Relaxed surfaces of Ti3O4 (C2/m)

Miller indices refer to the conventional cell with roughly a = 9.7 Å, b = 4.0 Å, c = 8.6 Å, beta = 116.6°. A slab's termination, or an adsorbate's site, needn't be the most stable one. Unless it was free, the lattice is the bulk crystal's, which may come from another functional.

A (010) slab with H2O added as an adsorbate (2 H, 65 O and 48 Ti atoms, net moment 4 μB), relaxed in r2SCAN+U with the first 28 atoms held:
115
Lattice="8.3641 0 0 0 17.2491 0 0 0 21.3253" pbc="T T F"
O 2.086 1.171 6.04
O 6.264 1.16 6.048
O 1.966 9.919 5.979
O 6.381 9.929 5.969
O 4.187 7.741 6.136
O 8.36 7.725 6.123
O 8.352 16.351 6.095
O 4.177 3.086 6.243
Ti 6.317 7.219 6.166
Ti 2.047 7.253 6.178
Ti 2.062 11.989 6.213
Ti 6.306 12.027 6.203
O 6.278 13.975 6.245
Ti 2.038 16.05 6.235
O 4.174 16.325 6.236
Ti 2.105 3.227 6.266
Ti 6.249 3.224 6.263
O 2.073 5.24 6.27
O 6.287 5.223 6.256
O 2.074 13.945 6.263
Ti 6.311 16.056 6.255
O 8.361 3.107 6.411
Ti 4.219 9.705 6.391
Ti 8.355 9.753 6.379
O 4.182 11.698 6.355
O 8.363 11.784 6.364
Ti 4.173 1.083 6.501
Ti 8.36 1.083 6.553
O 2.083 3.361 8.236
O 6.275 3.351 8.228
Ti 2.09 5.414 8.221
Ti 6.276 5.411 8.23
Ti 4.191 7.608 8.205
O 2.091 12.006 8.167
O 6.257 12.004 8.16
Ti 2.099 14.068 8.208
Ti 6.239 14.07 8.212
O 6.283 7.501 8.342
Ti 8.363 7.7 8.252
O 0 9.673 8.331
Ti 4.174 16.222 8.281
Ti 8.357 16.286 8.285
O 4.165 1.184 8.401
Ti 4.183 3.275 8.383
O 4.182 5.337 8.387
O 0.004 5.566 8.407
O 2.089 7.497 8.362
O 4.19 9.745 8.435
Ti 4.182 11.867 8.419
O 2.074 16.142 8.421
O 6.269 16.146 8.44
O 0.003 1.123 8.455
Ti 8.359 3.361 8.471
Ti 8.356 11.813 8.469
O 4.167 14.006 8.465
O 8.359 14.095 8.525
O 4.186 7.503 10.272
O 0.002 7.614 10.342
Ti 4.216 1.142 10.435
O 2.086 5.53 10.423
O 6.281 5.515 10.352
Ti 4.137 9.655 10.38
O 4.149 11.868 10.424
O 2.08 14.144 10.44
O 6.247 14.101 10.379
O 4.111 16.139 10.39
O 0.035 16.22 10.444
Ti 8.297 1.18 10.488
O 4.204 3.224 10.459
O 8.336 3.299 10.475
Ti 4.197 5.25 10.531
Ti 8.347 5.317 10.502
O 2.082 9.657 10.547
Ti 0.026 9.851 10.455
O 8.354 11.916 10.481
Ti 8.308 14.052 10.549
O 6.251 0.997 10.589
Ti 2.098 7.648 10.601
Ti 6.275 7.597 10.624
O 6.282 9.622 10.598
Ti 4.187 13.953 10.573
Ti 2.043 16.242 10.606
O 2.081 0.983 10.653
Ti 6.274 16.214 10.671
Ti 4.214 3.292 12.421
Ti 4.164 11.936 12.353
O 4.101 1.218 12.509
Ti 8.346 3.28 12.459
Ti 2.073 5.51 12.531
O 2.114 7.537 12.492
O 6.27 7.636 12.517
O 4.265 9.887 12.489
Ti 0.049 11.93 12.464
O 0.016 13.973 12.497
Ti 2.165 14.288 12.544
Ti 2.083 1.035 12.623
O 0.08 1.178 12.589
O 0.087 5.355 12.639
Ti 6.315 5.542 12.592
Ti 6.303 9.73 12.567
Ti 6.2 14.192 12.561
O 2.114 16.187 12.615
O 6.241 16.188 12.585
Ti 6.292 0.991 12.673
O 4.087 5.286 12.725
Ti 2.093 9.591 12.662
O 8.297 9.918 12.664
O 2.158 3.223 12.82
O 6.182 3.272 12.828
O 6.347 11.91 12.806
O 2.012 12.007 12.814
O 4.147 13.91 12.76
H 6.14 7.044 14.398
H 5.055 6.028 14.751
O 6.013 6.152 14.773

A (010) slab with H2O added as an adsorbate (2 H, 65 O and 48 Ti atoms, net moment 4 μB), relaxed in r2SCAN+U with the first 28 atoms held:
115
Lattice="8.3641 0 0 0 17.2491 0 0 0 21.3253" pbc="T T F"
O 2.086 1.171 6.04
O 6.264 1.16 6.048
O 1.966 9.919 5.979
O 6.381 9.929 5.969
O 4.187 7.741 6.136
O 8.36 7.725 6.123
O 8.352 16.351 6.095
O 4.177 3.086 6.243
Ti 6.317 7.219 6.166
Ti 2.047 7.253 6.178
Ti 2.062 11.989 6.213
Ti 6.306 12.027 6.203
O 6.278 13.975 6.245
Ti 2.038 16.05 6.235
O 4.174 16.325 6.236
Ti 2.105 3.227 6.266
Ti 6.249 3.224 6.263
O 2.073 5.24 6.27
O 6.287 5.223 6.256
O 2.074 13.945 6.263
Ti 6.311 16.056 6.255
O 8.361 3.107 6.411
Ti 4.219 9.705 6.391
Ti 8.355 9.753 6.379
O 4.182 11.698 6.355
O 8.363 11.784 6.364
Ti 4.173 1.083 6.501
Ti 8.36 1.083 6.553
O 2.084 3.357 8.236
O 6.275 3.357 8.231
Ti 2.091 5.406 8.219
Ti 6.275 5.414 8.225
Ti 4.193 7.611 8.193
Ti 8.36 7.711 8.248
O 2.091 12.007 8.168
O 6.254 12.006 8.161
Ti 2.097 14.066 8.211
Ti 6.247 14.069 8.219
O 6.283 7.512 8.342
O -0.001 9.672 8.337
Ti 4.175 16.225 8.281
Ti 8.361 16.285 8.289
O 4.166 1.183 8.404
Ti 4.185 3.271 8.384
O 4.182 5.334 8.387
O 0.003 5.565 8.409
O 2.088 7.495 8.361
O 4.17 9.748 8.43
Ti 4.179 11.876 8.426
O 2.078 16.141 8.425
O 6.271 16.15 8.443
O 0.005 1.128 8.456
Ti 8.359 3.367 8.469
Ti 8.355 11.815 8.472
O 4.169 14.015 8.467
O 0 14.108 8.537
O 4.185 7.5 10.26
O 8.363 7.611 10.332
Ti 4.228 1.15 10.438
O 2.087 5.508 10.422
O 6.279 5.549 10.367
Ti 4.147 9.652 10.382
O 4.137 11.866 10.42
O 6.253 14.106 10.385
O 0.044 16.225 10.445
O 4.115 16.151 10.388
Ti 8.303 1.18 10.483
O 4.223 3.232 10.463
O 8.332 3.302 10.471
Ti 4.202 5.258 10.529
Ti 8.346 5.326 10.507
Ti 2.098 7.626 10.544
Ti 0.024 9.86 10.478
O 0 11.91 10.487
O 2.086 14.151 10.472
O 6.26 1.011 10.592
Ti 6.271 7.633 10.585
O 6.267 9.669 10.607
Ti 4.188 13.95 10.581
Ti 8.32 14.028 10.578
Ti 2.048 16.256 10.608
O 2.086 0.994 10.65
O 2.077 9.612 10.668
Ti 6.278 16.224 10.658
Ti 4.27 3.326 12.424
O 2.105 7.495 12.443
O 4.139 9.883 12.391
Ti 4.212 11.91 12.369
O 4.117 1.255 12.507
Ti 8.353 3.306 12.45
Ti 2.084 5.467 12.538
O 6.29 7.716 12.487
Ti 8.265 11.872 12.471
O 0.015 13.99 12.513
Ti 2.092 1.112 12.62
O 0.082 1.201 12.578
Ti 6.309 5.632 12.577
O 0.151 9.818 12.63
Ti 6.394 9.753 12.579
Ti 6.213 14.208 12.572
Ti 2.158 14.377 12.582
O 6.242 16.201 12.576
O 2.126 16.256 12.616
Ti 6.304 0.989 12.679
O 4.1 5.311 12.709
O 0.076 5.377 12.662
O 2.167 3.254 12.829
O 6.21 3.32 12.847
Ti 2.103 9.445 12.806
O 6.252 11.85 12.827
O 4.157 13.906 12.751
O 2.048 12.178 13.029
H 2.158 11.711 13.897
O 2.359 10.148 14.624
H 2.959 9.83 15.299

A (010) slab (64 O and 48 Ti atoms, net moment 4 μB), relaxed in r2SCAN+U with the first 28 atoms held:
112
Lattice="8.3641 0 0 0 17.2491 0 0 0 21.3253" pbc="T T F"
O 2.086 1.171 6.04
O 6.264 1.16 6.048
O 1.966 9.919 5.979
O 6.381 9.929 5.969
O 4.187 7.741 6.136
O 8.36 7.725 6.123
O 8.352 16.351 6.095
O 4.177 3.086 6.243
Ti 6.317 7.219 6.166
Ti 2.047 7.253 6.178
Ti 2.062 11.989 6.213
Ti 6.306 12.027 6.203
O 6.278 13.975 6.245
Ti 2.038 16.05 6.235
O 4.174 16.325 6.236
Ti 2.105 3.227 6.266
Ti 6.249 3.224 6.263
O 2.073 5.24 6.27
O 6.287 5.223 6.256
O 2.074 13.945 6.263
Ti 6.311 16.056 6.255
O 8.361 3.107 6.411
Ti 4.219 9.705 6.391
Ti 8.355 9.753 6.379
O 4.182 11.698 6.355
O 8.363 11.784 6.364
Ti 4.173 1.083 6.501
Ti 8.36 1.083 6.553
O 2.085 3.361 8.238
O 6.275 3.355 8.233
Ti 2.09 5.41 8.217
Ti 6.274 5.412 8.227
Ti 4.192 7.602 8.196
O 2.092 12.001 8.167
O 6.262 12.004 8.16
Ti 2.101 14.065 8.212
Ti 6.25 14.07 8.216
O 6.281 7.508 8.339
Ti 8.356 7.708 8.251
O 8.347 9.679 8.335
Ti 4.179 16.226 8.282
Ti 8.363 16.285 8.287
O 4.17 1.181 8.408
Ti 4.185 3.264 8.387
O 4.18 5.333 8.386
O 0.002 5.567 8.411
O 2.086 7.501 8.356
O 4.178 9.743 8.423
Ti 4.18 11.883 8.416
O 2.081 16.137 8.418
O 6.275 16.148 8.44
O 0.008 1.125 8.459
Ti 8.36 3.363 8.474
Ti 8.356 11.816 8.471
O 4.173 14.015 8.46
O 0.001 14.094 8.531
O 4.188 7.5 10.254
O 8.36 7.606 10.334
Ti 4.228 1.148 10.445
O 2.088 5.529 10.423
O 6.277 5.542 10.369
Ti 4.188 9.655 10.357
O 4.179 11.864 10.412
O 2.091 14.133 10.444
O 6.26 14.11 10.385
O 4.12 16.142 10.387
O 0.047 16.217 10.442
Ti 8.313 1.178 10.492
O 4.216 3.229 10.472
O 8.34 3.303 10.479
Ti 4.199 5.251 10.527
Ti 8.349 5.323 10.51
Ti 8.353 9.854 10.476
O 8.343 11.916 10.459
O 6.265 1.001 10.6
Ti 2.092 7.634 10.557
Ti 6.269 7.618 10.61
O 2.072 9.659 10.584
O 6.259 9.664 10.601
Ti 4.203 13.949 10.573
Ti 8.319 14.034 10.575
Ti 2.052 16.229 10.612
O 2.095 0.98 10.665
Ti 6.283 16.221 10.672
Ti 4.162 11.909 12.343
Ti 4.215 3.309 12.44
O 2.134 7.589 12.434
O 4.109 9.864 12.435
O 4.112 1.225 12.524
Ti 0.01 3.297 12.459
Ti 2.097 5.543 12.535
O 6.289 7.704 12.495
Ti 0.004 11.855 12.455
O 0.025 13.956 12.505
Ti 2.171 14.216 12.546
Ti 2.103 0.989 12.633
O 0.104 1.188 12.592
Ti 6.311 5.596 12.582
Ti 2.091 9.673 12.575
Ti 6.407 9.772 12.577
Ti 6.219 14.15 12.58
O 2.126 16.146 12.617
O 6.255 16.179 12.568
Ti 6.309 0.992 12.691
O 4.099 5.317 12.701
O 0.1 5.38 12.662
O 0.137 9.797 12.701
O 2.178 3.255 12.822
O 6.291 11.835 12.82
O 2.09 11.981 12.802
O 4.166 13.895 12.755
O 6.194 3.311 12.856
